Relaxed point defects in Al2TiO5 (Cmcm)

Each is one defect in a periodic cell, named by the atoms that it adds and removes. Nearby atoms may have rearranged, and its site needn't be the most stable one. Unless it was free, the lattice is the bulk crystal's, which may come from another functional.

Ge in place of one Ti atom (Al24GeO60Ti11), loosely relaxed in r2SCAN:
96
Lattice="3.5921 -9.347 0 8.9803 4.6735 0 3.5921 0 9.6707" pbc="T T T"
Al 3.592 -8.029 0.531
Al 8.976 -3.36 0.541
Al 7.186 1.319 0.536
O 5.39 -7.598 0.644
Al 1.795 -3.357 0.552
Al 5.388 -3.358 0.558
O 7.181 -2.918 0.649
O 10.774 -2.921 0.637
Al 3.594 1.283 0.564
O 5.389 1.751 0.641
O 8.983 1.754 0.648
O 3.591 -2.926 0.726
O 5.401 -5.09 1.134
O 8.977 -5.089 1.129
O 3.591 -0.458 1.124
O 7.187 -0.408 1.124
O 10.763 -0.415 1.129
O 8.976 4.266 1.122
O 7.188 -7.172 2.416
Ti 5.392 -6.407 2.417
Ti 8.982 -6.401 2.418
O 8.979 -2.478 2.417
O 12.572 -2.478 2.415
O 1.829 -2.414 2.417
O 5.358 -2.414 2.414
Ge 3.594 -1.723 2.415
Ti 7.183 -1.707 2.417
Ti 10.775 -1.728 2.415
O 7.187 2.202 2.416
Ti 8.984 2.966 2.416
O 5.4 -5.09 3.7
O 8.979 -5.089 3.706
O 12.57 -5.082 3.708
O 3.595 -0.46 3.708
O 7.187 -0.408 3.709
O 10.766 -0.415 3.7
O 3.592 -2.925 4.105
O 5.39 -7.599 4.188
O 7.181 -2.921 4.182
O 10.774 -2.921 4.194
O 5.389 1.75 4.192
O 8.983 1.753 4.182
Al 7.186 -8.065 4.268
Al 5.389 -3.358 4.278
Al 8.977 -3.36 4.294
Al 12.572 -3.356 4.297
Al 7.187 1.319 4.298
Al 10.775 1.317 4.277
Al 5.391 -5.989 5.367
Al 8.977 -5.991 5.372
Al 3.594 -1.306 5.36
Al 7.18 -1.313 5.376
Al 10.775 -1.313 5.37
Al 8.984 3.359 5.375
O 7.183 -6.431 5.472
O 10.779 -6.427 5.475
O 5.384 -1.764 5.47
O 8.977 -1.753 5.475
O 12.573 -1.754 5.472
O 10.782 2.911 5.468
O 5.37 -4.258 5.953
O 8.977 -4.261 5.966
O 12.579 -4.26 5.965
O 3.592 0.416 5.952
O 7.181 0.415 5.968
O 10.792 0.418 5.95
Ti 7.184 -7.62 7.242
Ti 5.387 -2.951 7.249
O 3.593 -2.19 7.245
Ti 10.778 1.726 7.245
O 8.982 2.48 7.249
O 5.386 -6.866 7.253
O 8.98 -6.864 7.251
Ti 8.974 -2.951 7.257
Ti 12.571 -2.947 7.253
O 7.18 -2.189 7.253
O 10.772 -2.194 7.252
Ti 7.182 1.727 7.261
O 7.193 -8.933 8.534
O 5.407 -4.257 8.547
O 12.569 -4.258 8.543
O 10.772 0.415 8.535
O 8.964 -4.256 8.554
O 7.185 0.416 8.551
O 7.185 -6.428 9.031
O 10.776 -6.43 9.03
O 5.393 -1.764 9.031
O 8.972 -1.763 9.033
O 12.569 -1.751 9.028
O 10.779 2.921 9.027
Al 8.983 -5.988 9.136
Al 12.57 -5.99 9.133
Al 7.183 -1.306 9.144
Al 10.77 -1.314 9.128
Al 14.368 -1.313 9.131
Al 12.576 3.361 9.127

Ge in place of one Ti atom (Al24GeO60Ti11, charge +2), loosely relaxed in r2SCAN:
96
Lattice="3.5921 -9.347 0 8.9803 4.6735 0 3.5921 0 9.6707" pbc="T T T"
Al 3.592 -8.042 0.506
Al 1.759 -3.372 0.537
Al 5.433 -3.358 0.522
Al 8.991 -3.35 0.526
O 7.196 -2.91 0.643
O 10.786 -2.923 0.623
Al 7.176 1.321 0.558
Al 3.587 1.404 0.62
O 8.976 1.748 0.624
O 5.373 -7.581 0.657
O 3.592 -2.824 0.715
O 5.389 1.772 0.667
O 5.33 -5.066 1.115
O 8.995 -5.066 1.124
O 7.187 -0.408 1.143
O 10.813 -0.411 1.12
O 8.99 4.26 1.094
O 3.591 -0.246 1.644
O 7.18 -7.051 2.415
Ti 5.342 -6.367 2.411
Ti 9.015 -6.357 2.414
O 5.368 -2.465 2.423
O 8.985 -2.457 2.417
O 12.558 -2.48 2.414
Ge 3.59 -2.005 2.419
Ti 7.207 -1.698 2.425
Ti 10.786 -1.717 2.418
O 7.207 2.214 2.405
O 10.795 2.199 2.416
Ti 8.971 2.978 2.412
O 3.582 -0.246 3.188
O 5.351 -5.063 3.703
O 9.014 -5.076 3.715
O 12.563 -5.088 3.701
O 7.183 -0.409 3.74
O 10.794 -0.397 3.703
O 3.587 -2.821 4.126
Al 7.186 -7.946 4.208
O 5.38 -7.578 4.162
O 7.197 -2.919 4.201
O 10.779 -2.909 4.191
O 5.402 1.76 4.172
O 8.965 1.755 4.208
Al 5.43 -3.358 4.297
Al 8.996 -3.354 4.289
Al 12.568 -3.358 4.291
Al 7.181 1.31 4.329
Al 10.727 1.31 4.314
Al 5.378 -6.005 5.358
Al 8.993 -6 5.37
Al 7.193 -1.333 5.376
Al 10.788 -1.314 5.364
Al 8.968 3.355 5.386
O 10.775 -6.463 5.526
O 7.189 -6.437 5.453
O 5.374 -1.771 5.474
O 8.992 -1.755 5.485
O 12.572 -1.759 5.48
O 10.777 2.913 5.483
Al 3.584 -1.403 5.598
O 3.59 0.364 5.74
O 5.371 -4.274 5.951
O 8.998 -4.277 5.963
O 12.572 -4.267 5.955
O 10.796 0.413 5.962
O 7.171 0.37 6.052
Ti 7.179 -7.663 7.19
O 5.405 -6.901 7.22
O 8.975 -6.918 7.245
Ti 9.028 -2.978 7.223
Ti 12.579 -2.958 7.244
O 7.188 -2.229 7.231
Ti 5.393 -3.011 7.252
O 3.593 -2.242 7.273
O 10.782 -2.199 7.266
Ti 7.17 1.688 7.311
Ti 10.731 1.687 7.287
O 8.958 2.443 7.272
O 7.197 -8.981 8.452
O 5.434 -4.279 8.548
O 8.966 -4.26 8.541
O 12.566 -4.262 8.533
O 10.746 0.398 8.559
O 7.179 0.367 8.76
Al 7.19 -1.4 8.911
O 7.185 -6.47 8.97
O 10.764 -6.435 9.04
O 5.405 -1.774 9.026
O 8.971 -1.762 9.043
O 12.587 -1.746 9.02
O 10.771 2.914 9.018
Al 8.958 -5.99 9.124
Al 12.572 -5.978 9.137
Al 10.788 -1.326 9.136
Al 14.383 -1.341 9.13
Al 12.57 3.336 9.129
